Relaxed structures from a DFT study of an O vacancy holding one H in amorphous Ga2O3

They can include metastable forms and reference structures, such as a clean host or a free molecule. Learned potentials proposed many of the starting structures, and made any amorphous part.

A periodic cell (Ga72HO107, charge -1), relaxed in HSE06:
180
Lattice="12.8654 0 0 0 12.8654 0 0 0 12.8654" pbc="T T T"
O 9.235 7.35 0.002
Ga 8.88 3.371 0.063
O 7.582 4.734 0.071
O 2.221 9.545 0.068
O 4.986 11.221 0.087
O 12.769 12.071 0.126
Ga 10.692 6.249 0.203
O 6.414 7.098 0.266
O 3.29 0.942 0.421
Ga 5.846 4.226 0.409
Ga 6.807 11.201 0.394
O 1.776 6.269 0.59
O 12.176 9.278 0.607
Ga 6.988 1.33 0.724
Ga 1.815 2.032 0.85
Ga 7.915 6.45 0.949
O 2.509 3.783 1.035
Ga 2.169 8.012 1.043
O 9.79 10.215 1.135
Ga 5.243 8.15 1.152
Ga 11.437 11.212 1.176
Ga 4.215 12.435 1.24
O 12.754 4.201 1.367
O 8.312 2.324 1.467
Ga 11.455 1.514 1.71
O 5.733 0.553 1.907
O 10.635 12.767 1.884
O 0.427 1.518 2.012
Ga 1.512 5.129 2.039
O 11.056 6.377 1.975
O 3.697 7.645 1.968
O 5.918 9.51 2.105
O 5.522 3.996 2.228
O 7.51 11.494 2.182
Ga 12.268 8.898 2.414
O 10.699 2.933 2.602
O 8.341 5.676 2.554
O 1.14 8.319 2.641
Ga 8.592 10.02 2.565
O 8.373 8.217 2.678
Ga 11.62 4.661 2.783
O 12.319 10.748 2.805
O 3.713 11.614 2.769
Ga 3.879 3.615 3.047
O 5.887 6.652 3.041
O 2.786 2.165 3.057
O 3.077 5.278 3.236
Ga 6.863 4.812 3.334
Ga 9.93 6.882 3.419
Ga 6.428 12.524 3.366
O 0.405 5.362 3.541
Ga 9.156 2.339 3.603
Ga 4.137 6.823 3.64
Ga 9.763 12.749 3.595
Ga 1.15 1.744 3.706
O 11.083 8.433 3.749
Ga 5.306 9.681 3.79
O 7.51 3.143 3.941
O 9.47 10.9 3.951
Ga 7.31 7.325 4.124
O 10.609 5.254 4.183
Ga 1.979 8.89 4.19
Ga 2.791 11.945 4.247
O 1.251 0.05 4.32
O 3.811 8.742 4.287
Ga 12.746 11.599 4.415
O 11.409 0.115 4.528
O 5.892 11.227 4.558
O 1.604 10.56 4.745
O 4.611 3.49 4.83
O 6.094 0.746 4.859
O 0.06 2.564 4.909
O 6.913 5.591 5.048
O 8.981 7.283 4.954
O 6.415 8.687 4.963
Ga 10.404 9.678 5.005
Ga 6.227 2.522 5.12
Ga 0.733 6.046 5.221
O 10.115 2.831 5.257
O 1.699 7.582 5.434
O 4.12 6.464 5.532
Ga 11.427 1.601 5.654
O 11.921 10.478 5.726
Ga 10.721 4.597 5.878
Ga 3.74 4.724 5.937
O 3.652 12.184 5.876
O 1.844 4.654 5.952
Ga 5.528 12.202 6.166
O 12.093 6.225 6.263
O 9.329 9.288 6.408
Ga 0.768 3.283 6.504
H 9.057 1.236 6.571
Ga 7.618 4.903 6.581
O 6.859 3.189 6.664
Ga 3.264 7.701 6.677
O 9.363 5.377 6.842
Ga 9.231 7.319 6.803
Ga 6.444 8.823 6.759
O 11.91 3.668 7.055
Ga 2.593 11.318 7.136
O 1.534 1.781 7.166
O 3.07 9.52 7.185
O 11.606 0.76 7.313
O 5.995 10.503 7.361
O 7.513 7.552 7.49
Ga 12.579 10.356 7.462
O 6.366 0.085 7.613
O 0.9 11.753 7.633
Ga 9.739 0.453 7.722
O 4.21 4.536 7.679
O 9.043 11.621 7.66
O 5.027 8.059 7.811
O 0.336 8.647 7.834
Ga 12.071 7.09 7.934
Ga 5.791 3.567 8.188
O 6.82 5.151 8.236
O 2.452 6.872 8.163
O 10.405 7.839 8.152
Ga 9.635 9.787 8.17
O 4.659 2.02 8.25
Ga 2.892 2.271 8.332
Ga 7.37 11.525 8.423
Ga 0.215 0.784 8.544
O 3.704 11.656 8.589
Ga 4.39 9.797 8.672
O 11.221 10.574 8.682
Ga 6.176 6.776 8.762
Ga 11.617 3.904 8.921
O 2.122 3.797 9.022
O 12.367 5.637 9.087
Ga 1.709 8.333 9.121
Ga 3.152 5.408 9.159
O 8.073 9.881 9.216
Ga 5.997 0.949 9.272
O 9.477 1.074 9.425
O 6.873 2.614 9.428
O 9.903 4.005 9.418
O 12.651 2.454 9.452
O 2.05 1.068 9.561
Ga 8.714 2.739 9.76
O 4.782 6.03 9.863
O 3.046 9.238 9.908
O 7.257 12.552 9.992
Ga 3.175 12.566 10.072
O 12.469 12.731 10.092
O 0.486 7.806 10.338
O 5.351 10.147 10.283
O 6.727 7.528 10.403
Ga 11.377 11.144 10.438
O 4.665 0.675 10.623
Ga 1.319 2.847 10.55
Ga 6.964 9.331 10.564
Ga 0.358 6.003 10.747
O 2.248 5.806 10.809
O 0.061 10.236 10.965
Ga 8.735 0.265 11.086
O 10.505 9.378 11.143
O 3.066 3.184 11.406
O 0.225 4.234 11.357
Ga 5.312 6.817 11.499
O 2.716 11.524 11.474
O 10.347 12.258 11.537
O 8.599 2.189 11.554
Ga 12.184 8.619 11.601
Ga 3.835 9.924 11.592
Ga 12.196 0.596 11.764
Ga 4.21 1.873 11.917
O 11.998 6.784 12.007
O 0.851 1.781 12.102
O 7.617 9.827 12.247
Ga 2.819 4.909 12.33
O 4.455 8.31 12.275
Ga 1.15 10.884 12.253
O 4.623 5.314 12.497
Ga 9.36 9.199 12.529
O 7.58 12.766 12.623
O 5.768 2.469 12.686
Ga 12.034 3.591 12.653
O 10.362 4.458 12.736
O 11.25 1.905 12.761

A periodic cell (Ga72HO107, charge +1), relaxed in r2SCAN:
180
Lattice="12.8654 0 0 0 12.8654 0 0 0 12.8654" pbc="T T T"
O 12.745 12.029 0.11
Ga 10.727 6.262 0.168
O 6.53 7.253 0.284
Ga 5.902 4.22 0.378
O 11.939 9.311 0.436
O 3.463 0.897 0.609
O 1.891 6.305 0.628
Ga 7.06 1.28 0.795
Ga 7.985 6.492 1.02
Ga 2.35 8.023 1.022
O 9.489 10.181 1.027
Ga 11.167 11.223 0.963
Ga 1.972 2.034 1.052
O 2.609 3.847 1.097
Ga 5.468 8.47 1.087
Ga 4.456 12.319 1.299
O 8.316 2.434 1.437
O 12.827 4.158 1.491
O 10.38 12.698 1.827
Ga 11.459 1.331 1.855
O 5.968 0.35 1.99
O 0.453 1.433 2.005
O 11.031 6.246 1.959
O 3.921 7.996 1.98
Ga 1.485 5.237 2.099
O 5.476 4.066 2.177
O 6.4 9.721 2.216
Ga 12.283 8.945 2.254
Ga 8.364 9.718 2.412
O 8.379 5.411 2.472
O 1.186 8.375 2.5
O 10.672 2.851 2.622
O 8.432 7.894 2.59
O 12.212 10.771 2.597
O 3.964 11.393 2.833
Ga 3.797 3.778 2.945
Ga 11.627 4.594 2.852
O 2.697 2.284 3.046
O 5.966 6.701 3.077
O 3.083 5.5 3.201
Ga 6.802 4.879 3.305
Ga 8.954 2.503 3.388
Ga 10.002 6.84 3.427
O 8.369 0.656 3.496
O 0.357 5.46 3.603
Ga 4.231 6.97 3.642
Ga 6.629 0.118 3.698
Ga 1.083 1.723 3.725
O 11.198 8.373 3.653
Ga 9.85 12.395 3.748
Ga 5.382 9.963 3.81
O 9.26 10.59 3.823
O 7.316 3.176 3.932
O 11.657 0.278 3.979
Ga 2.044 8.877 4.07
Ga 7.359 7.349 4.231
Ga 12.819 11.596 4.153
Ga 2.86 11.851 4.204
O 1.385 0.032 4.279
O 10.604 5.206 4.261
O 3.913 8.898 4.34
O 1.56 10.53 4.567
O 6.185 11.433 4.618
O 4.5 3.69 4.769
O 12.774 2.512 4.875
O 6.506 8.824 4.933
O 5.659 0.958 5.023
O 9.116 7.526 4.968
Ga 10.37 9.494 4.956
O 7.022 5.66 5.062
Ga 6.035 2.708 5.178
O 9.882 2.653 5.217
Ga 0.604 6.181 5.303
H 9.85 0.007 5.401
O 1.734 7.642 5.367
Ga 11.206 1.358 5.483
O 11.8 10.698 5.512
O 4.168 6.555 5.552
Ga 10.498 4.339 5.861
Ga 3.621 4.84 5.933
O 3.647 12.012 5.87
O 1.736 4.733 5.956
Ga 5.475 12.269 6.218
Ga 0.649 3.311 6.379
O 12.078 6.489 6.427
Ga 3.229 7.767 6.641
O 6.801 3.255 6.703
Ga 7.565 4.976 6.66
Ga 6.454 8.841 6.747
O 9.868 9.189 6.692
O 9.336 5.382 6.818
Ga 9.372 7.295 6.86
O 11.829 3.708 7.004
O 1.497 1.896 7.16
Ga 2.511 11.362 7.181
O 8.755 11.897 7.232
O 11.555 0.75 7.277
O 2.926 9.538 7.293
Ga 12.405 10.54 7.261
O 7.545 7.53 7.411
O 5.937 10.512 7.372
O 0.812 11.876 7.608
O 6.252 0.1 7.719
O 4.117 4.524 7.673
O 5.022 8.113 7.808
O 0.17 8.921 7.812
Ga 10.087 12.752 8.003
O 2.371 6.955 8.122
Ga 12.133 7.107 8.181
Ga 2.854 2.46 8.304
Ga 5.756 3.568 8.25
O 6.771 5.146 8.321
Ga 7.372 11.535 8.331
O 4.604 2.075 8.399
Ga 0.27 0.864 8.529
O 10.344 7.581 8.529
Ga 9.852 9.383 8.604
O 11.005 10.957 8.612
O 3.646 11.701 8.618
Ga 6.087 6.771 8.73
Ga 4.376 9.864 8.664
Ga 11.578 3.823 8.878
Ga 1.646 8.524 8.976
O 8.121 9.873 9.039
O 9.811 3.785 9.139
O 2.076 3.904 9.122
Ga 3.087 5.523 9.176
O 12.323 5.482 9.182
Ga 5.902 0.936 9.329
O 9.486 0.774 9.511
O 2.053 1.151 9.535
O 6.892 2.512 9.45
O 12.662 2.458 9.514
Ga 8.731 2.531 9.711
O 4.71 6.127 9.871
O 3.049 9.232 9.918
O 0.278 7.714 9.977
O 7.159 12.369 10.116
Ga 3.103 12.629 10.099
O 12.461 12.809 10.16
Ga 7.011 9.182 10.329
O 5.432 10.205 10.273
O 6.785 7.417 10.352
Ga 11.442 11.242 10.46
Ga 1.398 2.882 10.62
O 4.684 0.567 10.755
Ga 0.377 5.931 10.752
O 10.413 9.302 10.838
O 2.245 5.915 10.87
O 0.047 10.169 10.864
Ga 8.909 0.233 11.281
O 3.204 3.219 11.423
Ga 12.098 8.567 11.421
O 2.599 11.543 11.444
O 0.369 4.208 11.55
Ga 5.361 6.843 11.54
O 8.764 2.148 11.558
Ga 3.711 9.917 11.593
Ga 6.458 11.505 11.706
O 10.301 11.948 11.741
Ga 12.53 0.677 11.866
O 7.585 9.913 11.903
Ga 4.238 1.852 12.028
O 12.112 6.805 12.026
O 1.154 1.733 12.17
Ga 1.073 10.835 12.242
O 4.539 8.396 12.269
Ga 9.271 9.224 12.327
Ga 2.871 4.94 12.355
O 4.689 5.369 12.509
O 7.578 12.739 12.608
O 5.849 2.422 12.729
O 10.437 4.451 12.667
O 11.412 1.823 12.843
Ga 12.085 3.555 12.783
O 7.591 4.805 12.804
O 9.279 7.369 12.787
O 2.186 9.501 12.838
O 4.965 11.173 12.787
Ga 8.883 3.461 12.86

A periodic cell (Ga72HO107, charge +1), relaxed in HSE06:
180
Lattice="12.8654 0 0 0 12.8654 0 0 0 12.8654" pbc="T T T"
Ga 8.879 3.536 0.053
Ga 10.742 6.279 0.199
O 12.851 12.016 0.165
O 6.544 7.276 0.286
Ga 5.886 4.24 0.396
O 11.941 9.314 0.477
O 3.482 0.925 0.608
O 1.891 6.307 0.64
Ga 7.067 1.312 0.747
Ga 2.355 8.021 1.033
O 9.473 10.203 1.028
Ga 11.202 11.222 0.954
Ga 1.984 2.045 1.063
O 2.604 3.857 1.101
Ga 7.985 6.533 1.056
Ga 5.462 8.463 1.094
Ga 4.479 12.328 1.253
O 8.317 2.44 1.435
O 12.821 4.16 1.495
O 10.414 12.701 1.826
O 6.021 0.329 1.925
Ga 11.47 1.342 1.859
O 0.453 1.457 2.01
O 11.033 6.245 1.986
O 3.926 7.971 1.98
Ga 1.49 5.231 2.103
O 5.474 4.064 2.192
O 6.402 9.713 2.21
Ga 12.287 8.946 2.282
Ga 8.369 9.717 2.411
O 8.381 5.429 2.491
O 1.19 8.382 2.508
O 10.67 2.85 2.622
O 8.43 7.901 2.593
O 12.189 10.764 2.629
O 3.972 11.424 2.789
Ga 11.641 4.595 2.866
O 2.683 2.301 3.048
Ga 3.796 3.781 2.965
O 5.967 6.692 3.078
O 3.086 5.498 3.202
Ga 6.808 4.872 3.314
Ga 8.965 2.494 3.407
Ga 9.992 6.814 3.445
O 8.386 0.654 3.494
Ga 6.642 0.121 3.646
O 0.37 5.454 3.612
Ga 4.233 6.962 3.644
Ga 1.078 1.725 3.732
O 11.184 8.368 3.664
Ga 9.866 12.398 3.728
Ga 5.401 9.95 3.804
O 9.274 10.604 3.808
O 7.33 3.176 3.936
O 11.657 0.265 4.004
Ga 2.057 8.878 4.075
O 1.395 0.029 4.247
Ga 7.342 7.329 4.24
Ga 12.836 11.601 4.156
Ga 2.87 11.856 4.163
O 10.625 5.186 4.278
O 3.922 8.9 4.309
O 1.578 10.538 4.535
O 6.188 11.442 4.575
O 4.49 3.687 4.784
O 5.645 0.97 4.933
O 12.77 2.482 4.894
O 6.506 8.816 4.932
Ga 10.416 9.544 4.922
O 9.08 7.437 4.957
O 6.974 5.64 5.074
O 9.883 2.635 5.221
Ga 6.032 2.705 5.166
Ga 0.61 6.179 5.317
H 9.844 -0.001 5.418
O 1.732 7.647 5.366
Ga 11.181 1.322 5.516
O 4.141 6.557 5.549
O 11.835 10.698 5.532
O 3.644 12.031 5.833
Ga 10.481 4.316 5.871
Ga 3.619 4.84 5.948
O 1.733 4.723 5.96
Ga 5.467 12.296 6.147
Ga 0.64 3.306 6.379
O 12.099 6.5 6.451
O 9.768 9.203 6.581
O 6.783 3.248 6.696
Ga 7.546 4.968 6.667
Ga 3.214 7.764 6.651
Ga 6.435 8.827 6.746
O 9.318 5.367 6.818
Ga 9.337 7.282 6.834
O 11.83 3.719 7.003
O 1.472 1.897 7.178
O 2.964 9.554 7.245
Ga 2.544 11.373 7.168
O 11.528 0.747 7.332
O 5.92 10.503 7.345
Ga 12.455 10.558 7.277
O 8.8 11.861 7.328
O 7.523 7.51 7.398
O 6.272 0.137 7.602
O 0.844 11.89 7.599
O 4.114 4.54 7.687
O 5.013 8.088 7.801
O 0.184 8.934 7.817
O 2.359 6.955 8.129
Ga 10.096 12.746 8.114
Ga 5.739 3.548 8.239
Ga 12.089 7.111 8.199
O 4.577 2.061 8.335
Ga 2.829 2.442 8.317
O 6.75 5.128 8.326
Ga 7.31 11.53 8.292
Ga 9.786 9.476 8.428
O 10.318 7.674 8.463
Ga 0.268 0.864 8.55
Ga 4.355 9.836 8.642
O 11.03 10.941 8.628
O 3.657 11.703 8.616
Ga 6.07 6.753 8.737
Ga 11.545 3.794 8.871
O 9.774 3.641 9.026
Ga 1.606 8.494 8.998
O 8.089 9.859 9.006
O 2.074 3.896 9.129
Ga 3.077 5.522 9.185
O 12.217 5.474 9.216
Ga 5.846 0.892 9.263
O 6.85 2.468 9.446
O 2.03 1.138 9.542
O 12.65 2.454 9.523
O 9.438 0.701 9.646
Ga 8.67 2.485 9.728
O 4.69 6.141 9.886
O 2.998 9.232 9.891
O 0.214 7.691 9.957
O 6.911 12.297 9.994
Ga 3.1 12.624 10.097
O 5.378 10.079 10.246
O 12.451 12.781 10.177
Ga 7.005 9.167 10.308
O 6.789 7.398 10.351
Ga 11.472 11.174 10.494
Ga 1.381 2.893 10.63
O 4.62 0.646 10.72
Ga 0.334 5.915 10.749
O 2.203 5.909 10.865
O 10.459 9.367 10.921
O 0.098 10.14 10.902
O 3.18 3.251 11.437
O 2.647 11.52 11.44
Ga 9.191 0.383 11.505
O 0.334 4.199 11.548
Ga 5.37 6.85 11.543
Ga 12.105 8.569 11.464
Ga 3.752 9.892 11.539
O 8.841 2.245 11.593
Ga 6.536 11.546 11.671
O 7.615 9.943 11.846
Ga 12.581 0.629 11.896
O 10.472 11.983 11.872
Ga 4.226 1.887 12.017
O 12.126 6.814 12.056
O 1.161 1.739 12.179
O 4.546 8.389 12.278
Ga 9.271 9.229 12.346
Ga 1.137 10.822 12.26
Ga 2.862 4.961 12.359
O 4.684 5.383 12.513
O 7.665 12.818 12.512
O 5.846 2.451 12.717
O 10.448 4.474 12.701
O 5.04 11.229 12.733
O 11.429 1.797 12.835
Ga 12.077 3.543 12.795
O 7.574 4.838 12.843
O 9.291 7.379 12.808
O 2.233 9.489 12.845

A periodic cell (Ga72HO107, charge +1), relaxed in r2SCAN:
180
Lattice="12.8654 0 0 0 12.8654 0 0 0 12.8654" pbc="T T T"
Ga 10.722 6.301 0.092
O 7.699 4.755 0.161
O 0.045 12.039 0.189
O 6.552 7.24 0.291
Ga 9.088 3.483 0.378
Ga 5.966 4.199 0.421
O 11.96 9.358 0.475
O 3.471 0.899 0.628
O 1.968 6.305 0.618
Ga 7.039 1.252 0.746
Ga 11.255 11.217 0.913
Ga 2.36 8.031 1.044
O 9.469 10.209 1.031
Ga 1.957 2.036 1.072
O 2.662 3.826 1.101
Ga 8.004 6.52 1.074
Ga 5.469 8.455 1.073
Ga 4.464 12.29 1.276
O 0 4.25 1.412
O 8.305 2.24 1.561
Ga 11.307 1.567 1.824
O 10.483 12.706 1.757
O 11.017 6.384 1.891
O 6.03 0.25 1.958
O 0.332 1.574 2.024
O 3.938 7.978 1.991
O 10.412 3.365 2.088
Ga 1.541 5.225 2.07
O 5.528 4.011 2.217
O 6.358 9.725 2.207
Ga 12.24 8.943 2.297
Ga 8.325 9.733 2.39
O 1.172 8.41 2.508
O 8.426 5.504 2.591
O 8.389 7.926 2.584
Ga 11.624 4.768 2.712
O 12.122 10.776 2.692
O 3.889 11.394 2.801
O 2.685 2.245 3.048
Ga 3.828 3.737 2.953
O 5.969 6.644 3.092
O 3.111 5.46 3.199
H 10.645 1.545 3.342
Ga 9.067 2.438 3.447
Ga 6.851 4.839 3.356
Ga 9.935 6.828 3.404
O 0.388 5.491 3.549
Ga 9.883 12.32 3.498
Ga 4.233 6.945 3.636
Ga 6.66 0.067 3.686
Ga 1.064 1.715 3.709
O 11.14 8.348 3.66
O 8.424 0.552 3.764
Ga 5.339 9.941 3.803
O 9.221 10.586 3.815
O 7.417 3.157 3.983
Ga 2.015 8.872 4.101
O 10.676 5.255 4.229
Ga 7.329 7.322 4.24
Ga 2.764 11.859 4.155
O 1.221 12.844 4.178
O 3.881 8.883 4.342
Ga 12.714 11.49 4.31
O 6.118 11.411 4.61
O 1.539 10.517 4.65
O 11.278 12.764 4.653
O 4.533 3.658 4.776
O 5.616 0.962 4.917
O 12.797 2.457 4.918
O 6.473 8.801 4.923
O 9.085 7.522 4.97
Ga 10.287 9.438 4.966
O 7.021 5.632 5.113
Ga 6.083 2.673 5.175
O 9.97 2.748 5.245
Ga 0.633 6.141 5.269
O 1.717 7.619 5.383
O 4.164 6.541 5.535
Ga 11.279 1.495 5.636
O 11.836 10.389 5.592
O 3.562 12.079 5.821
Ga 10.643 4.5 5.883
O 1.775 4.693 5.919
Ga 3.671 4.818 5.936
Ga 5.395 12.319 6.151
Ga 0.706 3.299 6.422
O 12.087 6.33 6.422
Ga 3.24 7.749 6.641
O 6.821 3.196 6.725
Ga 7.625 4.887 6.671
Ga 6.417 8.841 6.735
O 9.623 9.244 6.673
O 9.367 5.41 6.835
Ga 9.282 7.316 6.873
O 11.865 3.641 7.026
Ga 2.492 11.345 7.147
O 1.508 1.844 7.169
O 2.928 9.532 7.258
Ga 12.422 10.471 7.323
O 8.808 12.045 7.267
O 11.517 0.802 7.407
O 7.492 7.535 7.44
O 5.915 10.51 7.356
O 6.239 0.15 7.591
O 0.788 11.845 7.607
O 4.175 4.55 7.676
O 4.993 8.086 7.788
O 0.183 8.832 7.809
O 2.377 6.916 8.11
Ga 12.118 7.064 8.163
Ga 7.343 11.566 8.237
Ga 10.092 12.798 8.202
Ga 2.863 2.406 8.315
Ga 5.791 3.554 8.277
O 6.829 5.115 8.332
O 4.617 2.074 8.383
O 10.354 7.637 8.467
Ga 9.812 9.429 8.541
Ga 0.271 0.845 8.581
Ga 4.359 9.848 8.636
O 3.639 11.699 8.579
Ga 6.107 6.743 8.711
O 11.016 10.942 8.651
Ga 11.562 3.781 8.908
Ga 1.651 8.462 8.983
O 8.111 9.918 9.018
O 9.791 3.641 9.082
O 2.091 3.883 9.08
Ga 3.125 5.498 9.161
O 12.271 5.466 9.207
Ga 5.892 0.9 9.286
O 2.051 1.125 9.549
O 6.89 2.48 9.514
O 12.68 2.448 9.553
O 9.479 0.73 9.758
Ga 8.703 2.534 9.906
O 4.747 6.104 9.868
O 3.028 9.215 9.893
O 0.273 7.694 9.982
O 6.947 12.304 9.967
Ga 3.132 12.609 10.085
O 12.463 12.786 10.198
O 6.815 7.409 10.335
Ga 7.009 9.182 10.29
O 5.385 10.116 10.255
Ga 11.48 11.187 10.504
Ga 1.426 2.888 10.618
O 4.656 0.606 10.743
Ga 0.404 5.938 10.747
O 2.282 5.908 10.847
O 10.459 9.356 10.89
O 0.112 10.158 10.894
O 3.219 3.234 11.403
O 2.666 11.515 11.428
O 0.425 4.222 11.525
Ga 5.406 6.825 11.532
Ga 12.141 8.579 11.45
Ga 3.77 9.884 11.55
Ga 9.211 0.386 11.601
Ga 6.503 11.537 11.631
O 8.852 2.243 11.773
O 7.599 9.936 11.85
Ga 12.597 0.644 11.921
O 10.504 11.961 11.915
Ga 4.226 1.857 12.034
O 12.188 6.839 12.068
O 1.187 1.744 12.186
Ga 2.927 4.943 12.343
O 4.554 8.357 12.263
Ga 9.26 9.243 12.339
Ga 1.161 10.833 12.257
O 10.48 4.532 12.481
O 4.762 5.329 12.5
O 7.65 12.757 12.522
O 5.849 2.414 12.732
Ga 12.094 3.616 12.727
O 5.027 11.192 12.745
O 11.431 1.853 12.788
O 9.259 7.394 12.762
O 2.248 9.49 12.842

A periodic cell (Ga72HO107, charge +1), relaxed in HSE06:
180
Lattice="12.8654 0 0 0 12.8654 0 0 0 12.8654" pbc="T T T"
Ga 10.717 6.301 0.106
O 7.689 4.752 0.179
O 0.052 12.032 0.181
O 6.547 7.229 0.301
Ga 9.072 3.481 0.363
Ga 5.956 4.201 0.429
O 11.971 9.361 0.498
O 3.467 0.911 0.62
O 1.964 6.311 0.629
Ga 7.037 1.253 0.738
Ga 11.269 11.211 0.913
O 9.469 10.212 1.028
Ga 1.954 2.045 1.063
O 2.647 3.834 1.105
Ga 8.002 6.523 1.084
Ga 2.356 8.036 1.053
Ga 5.468 8.439 1.087
Ga 4.46 12.303 1.268
O 12.859 4.248 1.415
O 8.309 2.237 1.545
Ga 11.315 1.561 1.823
O 10.504 12.699 1.756
O 6.032 0.253 1.948
O 11.005 6.367 1.904
O 0.336 1.58 2.021
O 3.935 7.96 1.987
O 10.419 3.341 2.117
Ga 1.537 5.225 2.073
O 5.519 4.017 2.224
O 6.364 9.712 2.21
Ga 12.251 8.952 2.314
Ga 8.335 9.727 2.388
O 1.179 8.422 2.519
O 8.416 5.512 2.6
O 8.39 7.926 2.588
Ga 11.625 4.758 2.719
O 12.126 10.776 2.707
O 3.878 11.421 2.786
O 2.68 2.255 3.047
Ga 3.823 3.739 2.966
O 5.966 6.647 3.095
O 3.109 5.457 3.202
H 10.655 1.512 3.351
Ga 9.065 2.43 3.432
Ga 6.847 4.838 3.356
Ga 9.936 6.814 3.412
Ga 9.892 12.324 3.486
O 0.391 5.489 3.552
Ga 4.232 6.939 3.639
Ga 6.661 0.066 3.674
O 8.424 0.545 3.738
Ga 1.066 1.708 3.703
O 11.132 8.351 3.656
Ga 5.365 9.922 3.813
O 9.232 10.592 3.8
O 7.418 3.155 3.974
Ga 2.031 8.877 4.108
Ga 2.77 11.865 4.15
O 10.689 5.243 4.24
Ga 7.329 7.313 4.238
O 1.224 12.84 4.171
O 3.895 8.88 4.317
Ga 12.725 11.485 4.319
O 1.553 10.522 4.645
O 6.109 11.416 4.599
O 11.275 12.738 4.664
O 4.527 3.654 4.784
O 5.637 0.964 4.912
O 12.803 2.433 4.925
O 6.482 8.792 4.933
Ga 10.308 9.463 4.946
O 9.076 7.476 4.962
O 6.999 5.625 5.11
Ga 6.085 2.679 5.166
O 9.97 2.715 5.239
Ga 0.638 6.146 5.27
O 1.73 7.621 5.38
O 4.149 6.541 5.539
Ga 11.287 1.471 5.626
O 11.857 10.378 5.608
O 3.566 12.091 5.816
Ga 10.603 4.452 5.87
O 1.77 4.689 5.919
Ga 3.665 4.818 5.942
Ga 5.396 12.328 6.138
Ga 0.697 3.299 6.417
O 12.112 6.368 6.424
O 9.562 9.255 6.604
O 6.812 3.209 6.716
Ga 7.603 4.904 6.673
Ga 3.236 7.746 6.653
Ga 6.429 8.832 6.744
O 9.354 5.393 6.824
Ga 9.28 7.303 6.85
O 11.861 3.665 7.016
Ga 2.512 11.344 7.145
O 1.499 1.859 7.182
O 2.97 9.539 7.237
Ga 12.455 10.469 7.336
O 8.816 12.022 7.306
O 11.515 0.802 7.406
O 7.499 7.522 7.44
O 5.925 10.499 7.357
O 6.232 0.142 7.587
O 0.809 11.843 7.597
O 4.168 4.551 7.681
O 5.008 8.079 7.795
O 0.213 8.838 7.835
O 2.387 6.921 8.128
Ga 12.121 7.082 8.153
Ga 7.327 11.564 8.243
Ga 10.098 12.805 8.212
Ga 2.856 2.4 8.329
Ga 5.781 3.55 8.265
O 6.807 5.116 8.33
O 4.61 2.074 8.37
O 10.364 7.694 8.407
Ga 9.783 9.477 8.437
Ga 0.27 0.856 8.586
Ga 4.368 9.843 8.631
O 11.025 10.931 8.644
O 3.644 11.693 8.583
Ga 6.1 6.742 8.724
Ga 11.565 3.799 8.898
Ga 1.654 8.444 9.02
O 8.108 9.915 9.013
O 9.801 3.642 9.098
O 2.107 3.877 9.1
Ga 3.124 5.495 9.175
O 12.261 5.489 9.204
Ga 5.885 0.903 9.277
O 2.044 1.116 9.55
O 6.888 2.478 9.496
O 12.682 2.462 9.537
O 9.464 0.735 9.754
Ga 8.697 2.539 9.896
O 4.739 6.11 9.882
O 3.034 9.221 9.888
O 0.271 7.699 10.008
O 6.921 12.299 9.964
Ga 3.133 12.607 10.081
O 5.389 10.1 10.248
O 12.445 12.787 10.191
O 6.809 7.408 10.34
Ga 7.014 9.178 10.287
Ga 11.476 11.171 10.509
Ga 1.413 2.897 10.626
O 4.64 0.634 10.726
Ga 0.386 5.94 10.754
O 2.264 5.895 10.856
O 10.478 9.37 10.936
O 0.114 10.16 10.908
O 3.199 3.236 11.427
O 2.677 11.508 11.422
O 0.386 4.22 11.513
Ga 5.406 6.829 11.54
Ga 12.141 8.584 11.472
Ga 3.783 9.882 11.544
Ga 9.223 0.399 11.598
Ga 6.52 11.536 11.635
O 8.855 2.251 11.759
O 7.609 9.939 11.837
Ga 12.587 0.635 11.919
O 10.519 11.984 11.912
Ga 4.223 1.864 12.031
O 12.171 6.84 12.075
O 1.168 1.748 12.184
O 4.574 8.37 12.269
Ga 9.262 9.241 12.346
Ga 1.176 10.832 12.254
Ga 2.924 4.95 12.353
O 10.471 4.53 12.514
O 4.759 5.328 12.499
O 7.659 12.771 12.507
O 5.843 2.418 12.739
Ga 12.085 3.613 12.736
O 5.035 11.22 12.731
O 11.43 1.851 12.791
O 9.258 7.393 12.779
O 2.256 9.486 12.84
